Relaxed structures: I4/mmm MoSi2(001) on P42/mnm MnF2(100)

3 cells of MoSi2(001) on 2 of MnF2(100), with [100] along [001]; the film is strained by +2.9% and +0.8% in the plane and −0.2% along its normal. The learned potential PET-MAD placed the film on the substrate, for up to three pairs of terminations. DFT then relaxed up to 6 Å on each side of the interface, with the rest of the substrate held and the rest of the film rigid, and the same atoms of each slab alone.

The interface (32 F, 16 Mn, 9 Mo and 18 Si atoms), relaxed in r2SCAN+rVV10:
75
Lattice="3.2897 0 0 0 9.6708 0 0 0 44.8" pbc="T T F"
F 0 1.47 7.088
F 0 6.305 7.088
Mn 1.645 2.418 8.036
Mn 1.645 7.253 8.036
F 0 3.366 8.984
F 0 8.201 8.984
F 1.645 0.948 9.505
F 1.645 5.784 9.505
Mn 0 0 10.453
Mn 0 4.835 10.453
F 1.645 3.887 11.402
F 1.645 8.723 11.402
F 0 1.47 11.923
F 0 6.305 11.923
Mn 1.645 2.418 12.871
Mn 1.645 7.253 12.871
F 0 3.366 13.819
F 0 8.201 13.819
F 1.645 0.948 14.341
F 1.645 5.784 14.341
Mn 0 0 15.289
Mn 0 4.835 15.289
F 1.645 3.887 16.237
F 1.645 8.723 16.237
F 0 1.47 16.759
F 0 6.305 16.759
Mn 1.645 2.418 17.707
Mn 1.645 7.253 17.707
F 0 3.366 18.655
F 0 8.201 18.655
F 1.645 0.948 19.176
F 1.645 5.784 19.176
Mn 0 0 20.124
Mn 0 4.835 20.124
F 1.645 8.707 21.029
F 1.645 3.907 21.111
F 0.001 6.303 21.549
F 0.001 1.548 21.572
Mn 1.646 7.221 22.5
Mn 1.646 2.445 22.576
F 0.001 8.156 23.396
F 1.645 0.592 23.646
F 0.001 3.375 23.605
F 1.645 5.653 23.906
Mn 0 0.032 24.819
Mn 0 4.885 25.067
F 1.645 2.188 25.407
F 1.645 8.161 25.359
Si 1.645 1.874 27.03
Si 1.645 5.043 26.991
Si 1.645 8.27 27.057
Mo 0 0.238 28.125
Mo 0.001 6.68 28.24
Mo 0 3.46 28.259
Si 1.645 1.848 29.519
Si 1.645 5.068 29.498
Si 1.645 8.293 29.522
Si 0 0.236 30.799
Si 0 3.463 30.813
Si 0 6.676 30.807
Mo 1.645 1.846 32.098
Mo 1.645 5.07 32.098
Mo 1.645 8.293 32.098
Si 0.001 0.234 33.365
Si 0.001 3.458 33.365
Si 0.001 6.682 33.365
Si 1.649 1.846 34.655
Si 1.649 5.07 34.655
Si 1.649 8.294 34.655
Mo 0.004 0.234 35.917
Mo 0.004 3.458 35.917
Mo 0.004 6.681 35.917
Si 1.651 1.844 37.128
Si 1.651 5.068 37.128
Si 1.651 8.292 37.128

The strained slab of I4/mmm MoSi2(001) alone (9 Mo and 18 Si atoms), relaxed in r2SCAN+rVV10:
27
Lattice="3.2897 0 0 0 9.6708 0 0 0 24" pbc="T T F"
Si 1.646 3.007 6.98
Si 1.646 6.231 6.98
Si 1.646 9.455 6.98
Mo 0.001 1.396 8.143
Mo 0.001 4.619 8.143
Mo 0.001 7.843 8.143
Si 1.646 3.007 9.431
Si 1.646 6.231 9.431
Si 1.646 9.455 9.431
Si 0.002 1.396 10.712
Si 0.002 4.619 10.712
Si 0.002 7.843 10.712
Mo 1.647 3.007 12.005
Mo 1.647 6.231 12.005
Mo 1.647 9.455 12.005
Si 0.002 1.396 13.272
Si 0.002 4.619 13.272
Si 0.002 7.843 13.272
Si 1.65 3.008 14.562
Si 1.65 6.232 14.562
Si 1.65 9.455 14.562
Mo 0.005 1.396 15.824
Mo 0.005 4.619 15.824
Mo 0.005 7.843 15.824
Si 1.652 3.006 17.035
Si 1.652 6.229 17.035
Si 1.652 9.453 17.035
